Relaxed structures: Fm-3m TaC(100) on Fm-3m YH2(111)

6 cells of TaC(100) on 5 of YH2(111), with [01-1] along [1-21]; the film is strained by +0.9% and −2.9% in the plane and +0.4% along its normal. The learned potential PET-MAD placed the film on the substrate, for up to three pairs of terminations. DFT then relaxed up to 6 Å on each side of the interface, with the rest of the substrate held and the rest of the film rigid, and the same atoms of each slab alone.

The strained slab of Fm-3m TaC(100) alone (36 C and 36 Ta atoms), relaxed in r2SCAN+rVV10:
72
Lattice="0 6.3584 0 -9.1775 -3.1792 0 0 0 25.6" pbc="T T F"
C -6.43 -0.126 7.141
C -3.37 -0.126 7.141
C -6.43 3.053 7.141
C -3.37 3.053 7.142
C -0.311 3.053 7.142
C -0.311 6.232 7.141
Ta -7.959 -1.716 7.355
Ta -7.959 1.463 7.355
Ta -4.9 1.463 7.355
Ta -1.841 1.463 7.355
Ta -4.9 4.642 7.355
Ta -1.841 4.642 7.355
C -7.96 -1.716 9.429
C -7.959 1.463 9.429
C -4.9 1.463 9.429
C -1.841 1.463 9.429
C -4.901 4.642 9.429
C -1.841 4.642 9.429
Ta -6.43 -0.127 9.497
Ta -3.37 -0.128 9.497
Ta -6.43 3.053 9.497
Ta -3.371 3.054 9.497
Ta -0.312 3.053 9.497
Ta -0.311 6.231 9.497
Ta -7.959 -1.715 11.648
Ta -7.96 1.466 11.648
Ta -4.901 1.464 11.648
Ta -1.841 1.465 11.648
Ta -4.9 4.645 11.648
Ta -1.842 4.644 11.648
C -6.431 -0.125 11.708
C -3.37 -0.124 11.708
C -6.429 3.055 11.708
C -3.371 3.054 11.708
C -0.311 3.055 11.708
C -0.312 6.234 11.708
C -7.959 -1.716 13.914
Ta -6.429 -0.126 13.914
Ta -3.37 -0.126 13.914
C -7.959 1.463 13.914
C -4.9 1.463 13.914
C -1.841 1.463 13.914
Ta -6.429 3.053 13.914
Ta -3.37 3.053 13.914
Ta -0.311 3.053 13.914
C -4.9 4.643 13.914
C -1.841 4.643 13.914
Ta -0.311 6.232 13.914
Ta -7.959 -1.716 16.09
Ta -7.959 1.464 16.09
Ta -4.899 1.464 16.09
Ta -1.84 1.463 16.09
Ta -4.899 4.643 16.09
Ta -1.84 4.643 16.09
C -6.428 -0.125 16.168
C -3.369 -0.125 16.168
C -6.428 3.054 16.168
C -3.369 3.054 16.168
C -0.31 3.054 16.168
C -0.31 6.233 16.168
Ta -6.425 -0.123 18.233
Ta -3.365 -0.123 18.233
Ta -6.425 3.056 18.233
Ta -3.365 3.057 18.233
Ta -0.306 3.057 18.233
Ta -0.306 6.236 18.233
C -7.954 -1.714 18.463
C -7.954 1.466 18.463
C -4.895 1.466 18.463
C -1.836 1.466 18.463
C -4.895 4.645 18.463
C -1.836 4.645 18.463
